Relaxed structures from a DFT study of F on O's site next to interstitial N in HfO2 (P21/c); at a 3-fold site of O

They can include metastable forms, forms that only their symmetry keeps from distorting, and reference structures, such as a clean host or a free molecule. Many lattices were held, and may come from another functional. Learned potentials proposed many of the starting structures, and made any amorphous part.

A supercell with the defect (1 F, 32 Hf, 1 N and 63 O atoms), relaxed in r2SCAN:
97
Lattice="1.7293 0 -10.4475 9.3624 0 5.2101 -5.1136 -10.3633 0.0068" pbc="T T T"
O -1.325 -8.629 -9.627
Hf 0.426 -2.388 -9.256
Hf -2.516 -10.145 -8.932
O 4.319 -0.856 -8.668
O -0.761 -6.036 -8.648
O 1.007 -8.999 -7.93
O 1.056 -3.848 -7.921
O 1.546 -6.507 -7.721
O 1.559 -1.341 -7.72
O -1.773 -9.501 -7.034
O 3.37 -4.322 -7.031
Hf 5.083 -5.411 -6.762
Hf -0.029 -5.412 -6.738
Hf 5.063 -0.205 -6.749
Hf 7.264 -2.808 -6.367
Hf 2.179 -7.995 -6.301
Hf 2.199 -2.814 -6.291
O -1.208 -6.906 -6.028
O 3.914 -6.919 -6.044
O 3.914 -1.731 -6.042
F 8.756 -1.39 -5.685
O 5.756 -3.907 -5.385
O 0.614 -9.115 -5.325
O 5.744 -9.103 -5.342
O 0.646 -3.957 -5.329
O 1.11 -6.457 -5.105
O 6.22 -6.425 -5.128
O 1.137 -1.266 -5.126
O 6.207 -1.257 -5.116
O 8.072 -3.444 -4.485
O 2.938 -8.654 -4.41
O -2.18 -8.644 -4.419
O 2.948 -3.466 -4.413
Hf -0.464 -7.566 -4.129
Hf 4.665 -7.565 -4.143
Hf -0.451 -2.427 -4.143
Hf 4.66 -2.363 -4.141
Hf -3.363 -10.164 -3.697
Hf 1.765 -10.159 -3.683
Hf 1.77 -4.981 -3.694
Hf 6.889 -4.951 -3.734
O -1.643 -6.064 -3.399
O 3.49 -6.06 -3.426
O 3.498 -0.85 -3.44
O 8.579 -0.896 -3.338
O 5.315 -3.854 -2.754
O 0.197 -9.034 -2.719
O 5.285 -9.038 -2.724
O 0.225 -3.884 -2.709
O 0.68 -6.525 -2.499
O 5.807 -6.521 -2.519
O 0.789 -1.315 -2.503
O 5.788 -1.34 -2.507
O 7.632 -4.31 -1.867
O -2.602 -9.478 -1.805
O 2.489 -9.509 -1.771
O 2.515 -4.316 -1.799
Hf -0.888 -5.39 -1.524
Hf 4.232 -5.398 -1.539
Hf 4.218 -0.217 -1.539
Hf 9.327 -0.236 -1.498
Hf 1.326 -7.984 -1.091
Hf 6.429 -7.993 -1.095
Hf 1.307 -2.804 -1.104
Hf 6.448 -2.824 -1.112
O 8.192 -1.792 -0.861
O -2.072 -6.887 -0.797
O 3.055 -6.91 -0.819
O 3.033 -1.718 -0.818
O -0.264 -9.09 -0.115
O 4.859 -9.102 -0.097
O -0.29 -3.899 -0.104
O 4.855 -3.921 -0.127
O 0.246 -6.418 0.107
O 5.361 -6.435 0.097
O 0.132 -1.285 0.078
O 5.345 -1.252 0.099
O 7.216 -3.563 0.7
O 2.041 -8.607 0.822
O 2.041 -3.442 0.805
Hf 3.789 -7.55 1.074
Hf -1.333 -7.538 1.089
Hf 3.771 -2.364 1.064
Hf 0.817 -10.103 1.498
Hf 0.893 -4.963 1.523
Hf 6.009 -4.966 1.504
N 7.802 -0.726 1.635
O 2.62 -6.031 1.785
O 4.441 -9.008 2.514
O 4.441 -3.831 2.481
O 7.609 -1.853 2.612
O 4.924 -6.513 2.709
O 4.883 -1.31 2.713
O 1.6 -9.511 3.415
O 6.751 -4.289 3.41
Hf 8.49 -0.166 3.59
Hf 5.581 -7.982 4.133

A supercell with the defect (1 F, 32 Hf, 1 N and 63 O atoms), relaxed in HSE06:
97
Lattice="1.7293 0 -10.4475 9.3624 0 5.2101 -5.1136 -10.3633 0.0068" pbc="T T T"
O -1.313 -8.646 -9.645
Hf 0.423 -2.388 -9.255
Hf -2.511 -10.143 -8.931
O -0.772 -6.052 -8.63
O 4.309 -0.874 -8.65
O 1.017 -9 -7.937
O 1.066 -3.847 -7.93
O 1.534 -6.504 -7.712
O 1.547 -1.34 -7.715
O -1.762 -9.485 -7.051
O 3.379 -4.306 -7.048
Hf 5.077 -5.413 -6.762
Hf -0.033 -5.412 -6.736
Hf 5.06 -0.207 -6.749
Hf 7.264 -2.814 -6.368
Hf 2.183 -7.995 -6.3
Hf 2.203 -2.814 -6.291
O -1.218 -6.89 -6.011
O 3.902 -6.902 -6.024
O 3.903 -1.714 -6.025
F 8.745 -1.38 -5.68
O 5.766 -3.907 -5.393
O 0.625 -9.113 -5.333
O 5.757 -9.1 -5.349
O 0.656 -3.956 -5.335
O 1.098 -6.459 -5.097
O 6.21 -6.426 -5.12
O 1.127 -1.267 -5.121
O 6.195 -1.259 -5.109
O 8.081 -3.456 -4.501
O -2.169 -8.66 -4.438
O 2.947 -8.668 -4.425
O 2.959 -3.482 -4.431
Hf -0.468 -7.566 -4.129
Hf 4.661 -7.564 -4.142
Hf -0.457 -2.425 -4.14
Hf 4.655 -2.362 -4.14
Hf -3.359 -10.166 -3.698
Hf 1.769 -10.159 -3.684
Hf 1.774 -4.979 -3.693
Hf 6.895 -4.95 -3.734
O -1.652 -6.077 -3.384
O 3.479 -6.075 -3.409
O 3.489 -0.866 -3.423
O 8.568 -0.912 -3.323
O 5.328 -3.855 -2.762
O 0.207 -9.036 -2.727
O 5.297 -9.039 -2.733
O 0.234 -3.885 -2.713
O 0.668 -6.523 -2.49
O 5.795 -6.519 -2.511
O 0.785 -1.309 -2.497
O 5.778 -1.338 -2.499
O 7.643 -4.294 -1.881
O -2.592 -9.462 -1.823
O 2.5 -9.492 -1.789
O 2.526 -4.298 -1.818
Hf -0.893 -5.391 -1.522
Hf 4.228 -5.398 -1.539
Hf 4.213 -0.217 -1.539
Hf 9.323 -0.238 -1.5
Hf 1.33 -7.984 -1.092
Hf 6.434 -7.994 -1.095
Hf 1.311 -2.804 -1.105
Hf 6.454 -2.823 -1.112
O -2.082 -6.874 -0.78
O 3.044 -6.892 -0.802
O 8.182 -1.777 -0.844
O 3.021 -1.7 -0.8
O -0.253 -9.087 -0.123
O 4.87 -9.101 -0.105
O -0.279 -3.898 -0.111
O 4.867 -3.918 -0.136
O 0.235 -6.42 0.116
O 5.35 -6.436 0.105
O 0.121 -1.287 0.085
O 5.332 -1.249 0.106
O 7.22 -3.57 0.693
O 2.052 -8.623 0.803
O 2.053 -3.46 0.786
Hf 3.785 -7.55 1.073
Hf -1.337 -7.537 1.089
Hf 3.768 -2.362 1.062
Hf 0.822 -10.098 1.497
Hf 0.898 -4.962 1.523
Hf 6.013 -4.967 1.505
N 7.789 -0.748 1.658
O 2.608 -6.049 1.803
O 4.448 -9.014 2.506
O 4.451 -3.833 2.473
O 7.62 -1.854 2.621
O 4.911 -6.514 2.716
O 4.877 -1.31 2.72
O 1.61 -9.492 3.4
O 6.751 -4.289 3.4
Hf 8.491 -0.163 3.586
Hf 5.587 -7.983 4.132

A supercell with the defect (1 F, 32 Hf, 1 N and 63 O atoms), relaxed in PBEsol:
97
Lattice="1.7293 0 -10.4475 9.3624 0 5.2101 -5.1136 -10.3633 0.0068" pbc="T T T"
O -1.323 -8.629 -9.628
Hf 0.43 -2.384 -9.255
Hf -2.517 -10.14 -8.932
O 4.318 -0.857 -8.666
O -0.764 -6.036 -8.645
O 1.006 -8.998 -7.927
O 1.057 -3.847 -7.918
O 1.545 -6.508 -7.723
O 1.56 -1.341 -7.721
O -1.771 -9.502 -7.035
O 3.372 -4.323 -7.032
Hf 5.084 -5.416 -6.762
Hf -0.027 -5.417 -6.737
Hf 5.066 -0.21 -6.749
Hf 7.261 -2.812 -6.367
Hf 2.177 -8 -6.301
Hf 2.198 -2.82 -6.292
O -1.21 -6.907 -6.027
O 3.912 -6.919 -6.041
O 3.913 -1.732 -6.041
F 8.754 -1.389 -5.686
O 5.755 -3.908 -5.383
O 0.615 -9.116 -5.323
O 5.745 -9.103 -5.34
O 0.647 -3.959 -5.327
O 1.109 -6.456 -5.106
O 6.22 -6.424 -5.129
O 1.138 -1.265 -5.128
O 6.207 -1.256 -5.12
O 8.074 -3.444 -4.486
O 2.941 -8.654 -4.412
O -2.179 -8.644 -4.42
O 2.95 -3.466 -4.414
Hf -0.463 -7.562 -4.129
Hf 4.668 -7.56 -4.142
Hf -0.445 -2.423 -4.143
Hf 4.661 -2.358 -4.14
Hf -3.368 -10.16 -3.698
Hf 1.763 -10.154 -3.684
Hf 1.769 -4.977 -3.694
Hf 6.887 -4.945 -3.734
O -1.645 -6.063 -3.398
O 3.487 -6.06 -3.424
O 3.496 -0.849 -3.439
O 8.577 -0.897 -3.338
O 5.316 -3.853 -2.751
O 0.197 -9.033 -2.718
O 5.286 -9.037 -2.723
O 0.225 -3.884 -2.705
O 0.678 -6.526 -2.5
O 5.807 -6.522 -2.521
O 0.789 -1.317 -2.506
O 5.787 -1.34 -2.51
O 7.634 -4.31 -1.865
O -2.602 -9.479 -1.806
O 2.492 -9.507 -1.775
O 2.517 -4.315 -1.8
Hf -0.885 -5.395 -1.523
Hf 4.235 -5.403 -1.538
Hf 4.219 -0.222 -1.54
Hf 9.33 -0.241 -1.499
Hf 1.324 -7.989 -1.093
Hf 6.427 -7.998 -1.095
Hf 1.304 -2.809 -1.104
Hf 6.447 -2.827 -1.111
O 8.19 -1.79 -0.859
O -2.075 -6.886 -0.796
O 3.052 -6.909 -0.817
O 3.03 -1.718 -0.818
O -0.266 -9.088 -0.116
O 4.86 -9.103 -0.097
O -0.289 -3.901 -0.1
O 4.857 -3.92 -0.125
O 0.246 -6.418 0.105
O 5.36 -6.433 0.096
O 0.132 -1.284 0.076
O 5.343 -1.248 0.094
O 7.218 -3.559 0.703
O 2.046 -8.613 0.818
O 2.045 -3.442 0.804
Hf -1.331 -7.532 1.089
Hf 3.791 -7.545 1.074
Hf 3.774 -2.358 1.063
Hf 0.814 -10.096 1.496
Hf 0.891 -4.958 1.522
Hf 6.007 -4.96 1.505
N 7.789 -0.74 1.642
O 2.617 -6.033 1.787
O 4.439 -9.009 2.514
O 4.44 -3.831 2.483
O 7.614 -1.855 2.614
O 4.923 -6.515 2.707
O 4.886 -1.311 2.708
O 1.602 -9.509 3.412
O 6.753 -4.289 3.409
Hf 8.494 -0.167 3.59
Hf 5.58 -7.986 4.133

A supercell with the defect (1 F, 32 Hf, 1 N and 63 O atoms), relaxed in RPBE:
97
Lattice="1.7293 0 -10.4475 9.3624 0 5.2101 -5.1136 -10.3633 0.0068" pbc="T T T"
O -1.34 -8.598 -9.583
Hf 0.425 -2.397 -9.262
Hf -2.526 -10.15 -8.935
O -0.733 -6.027 -8.674
O 4.334 -0.818 -8.707
O 1.031 -9.02 -7.914
O 1.034 -3.855 -7.909
O 1.567 -6.525 -7.728
O 1.568 -1.353 -7.735
O -1.806 -9.543 -6.996
O 3.331 -4.379 -6.981
Hf 5.073 -5.426 -6.758
Hf 5.063 -0.202 -6.755
Hf -0.026 -5.427 -6.737
Hf 2.173 -8.014 -6.306
Hf 2.198 -2.817 -6.296
Hf 7.185 -2.838 -6.325
O -1.189 -6.955 -6.054
O 3.939 -6.985 -6.092
O 3.95 -1.782 -6.076
F 8.861 -1.583 -5.838
O 0.593 -9.127 -5.308
O 5.727 -9.109 -5.332
O 0.63 -3.962 -5.316
O 5.705 -3.938 -5.343
O 1.172 -1.264 -5.15
O 1.124 -6.46 -5.115
O 6.23 -6.434 -5.13
O 6.229 -1.26 -5.111
O -2.211 -8.615 -4.376
O 2.901 -8.615 -4.369
O 2.91 -3.421 -4.363
O 8.028 -3.433 -4.424
Hf -0.437 -2.401 -4.186
Hf -0.467 -7.565 -4.122
Hf 4.657 -7.574 -4.141
Hf 4.646 -2.364 -4.125
Hf -3.376 -10.16 -3.693
Hf 1.748 -10.158 -3.675
Hf 1.754 -4.98 -3.689
Hf 6.884 -4.98 -3.711
O 3.511 -6.014 -3.472
O 3.51 -0.813 -3.466
O -1.636 -6.037 -3.42
O 8.61 -0.839 -3.424
O 0.171 -9.023 -2.697
O 5.257 -9.042 -2.71
O 5.291 -3.855 -2.728
O 0.188 -3.848 -2.705
O 0.686 -6.518 -2.504
O 5.808 -6.539 -2.524
O 0.771 -1.345 -2.508
O 5.796 -1.347 -2.51
O -2.627 -9.529 -1.753
O 2.473 -4.366 -1.752
O 7.593 -4.387 -1.818
O 2.448 -9.563 -1.716
Hf -0.891 -5.377 -1.527
Hf 4.229 -5.403 -1.536
Hf 4.225 -0.218 -1.522
Hf 9.32 -0.234 -1.503
Hf 1.314 -7.98 -1.071
Hf 6.417 -7.999 -1.087
Hf 1.308 -2.806 -1.088
Hf 6.437 -2.844 -1.113
O 3.084 -6.963 -0.868
O 8.233 -1.87 -0.944
O -2.041 -6.912 -0.824
O 3.07 -1.765 -0.845
O -0.26 -9.132 -0.083
O 4.835 -9.108 -0.083
O -0.305 -3.898 -0.09
O 4.832 -3.933 -0.102
O 0.252 -6.403 0.093
O 5.371 -6.429 0.091
O 0.158 -1.273 0.065
O 5.398 -1.284 0.107
O 7.218 -3.551 0.711
O 1.959 -8.467 0.896
O 2.007 -3.396 0.859
Hf -1.301 -7.568 1.099
Hf 3.78 -7.539 1.078
Hf 3.772 -2.364 1.08
N 8.05 -0.439 1.431
Hf 0.923 -10.179 1.516
Hf 0.884 -4.966 1.527
Hf 5.998 -4.956 1.509
O 2.658 -5.963 1.741
O 7.47 -1.548 2.302
O 4.47 -8.948 2.548
O 4.403 -3.842 2.509
O 4.947 -6.492 2.714
O 4.858 -1.342 2.725
O 6.754 -4.241 3.416
O 1.6 -9.583 3.464
Hf 8.53 -0.132 3.559
Hf 5.593 -7.967 4.15
